Relaxed structures: Fm-3m Na2O(111) on Fm-3m CaF2(111)

1 cell of Na2O(111) on 1 of CaF2(111), with [01-1] along [10-1]; the film is strained by −0.6% and −0.6% in the plane and +0.6% along its normal. The learned potential PET-MAD placed the film on the substrate, for up to three pairs of terminations. DFT then relaxed up to 6 Å on each side of the interface, with the rest of the substrate held and the rest of the film rigid, and the same atoms of each slab alone.

The interface (6 Ca, 12 F, 12 Na and 6 O atoms), relaxed in r2SCAN+rVV10:
36
Lattice="3.8374 0 0 -1.9187 3.3233 0 0 0 50.4" pbc="T T F"
F 0.004 0.002 7.35
Ca 1.921 1.106 8.159
F 0.004 2.216 8.95
F 1.919 1.107 10.492
Ca -0.004 2.215 11.276
F 1.919 3.322 12.064
F 0 2.216 13.636
Ca 0 0 14.419
F 1.919 1.108 15.202
F 0 0 16.769
Ca 1.919 1.108 17.552
F 0 2.216 18.335
F 1.918 1.109 19.9
Ca -0.002 2.217 20.682
F 3.835 0.001 21.453
F -0.003 2.217 23.049
Ca 3.834 0.002 23.802
F 1.915 1.11 24.473
Na -0.005 2.22 25.749
O 3.833 0.005 26.384
Na 1.914 1.114 27.128
Na 3.831 0.008 28.747
O 1.911 1.116 29.529
Na -0.008 2.225 30.326
Na 1.91 1.119 31.909
O -0.009 2.227 32.702
Na 3.828 0.012 33.495
Na -0.009 2.227 35.081
O 3.828 0.012 35.874
Na 1.91 1.119 36.667
Na 3.828 0.012 38.253
O 1.912 1.121 39.044
Na -0.007 2.226 39.83
Na 1.914 1.124 41.408
O -0.005 2.231 42.22
Na -0.002 0.014 43.05

The strained slab of Fm-3m Na2O(111) alone (12 Na and 6 O atoms), relaxed in r2SCAN+rVV10:
18
Lattice="3.8374 0 0 -1.9187 3.3233 0 0 0 30.72" pbc="T T F"
Na -0.012 2.233 6.593
O 3.825 0.018 7.415
Na 1.906 1.126 8.211
Na 3.823 0.019 9.795
O 1.904 1.127 10.596
Na -0.015 2.235 11.39
Na 1.903 1.128 12.974
O -0.016 2.236 13.767
Na 3.821 0.02 14.56
Na -0.016 2.236 16.146
O 3.821 0.02 16.939
Na 1.903 1.128 17.732
Na 3.821 0.02 19.318
O 1.905 1.13 20.109
Na -0.014 2.235 20.895
Na 1.907 1.133 22.473
O -0.013 2.24 23.284
Na -0.009 0.023 24.115
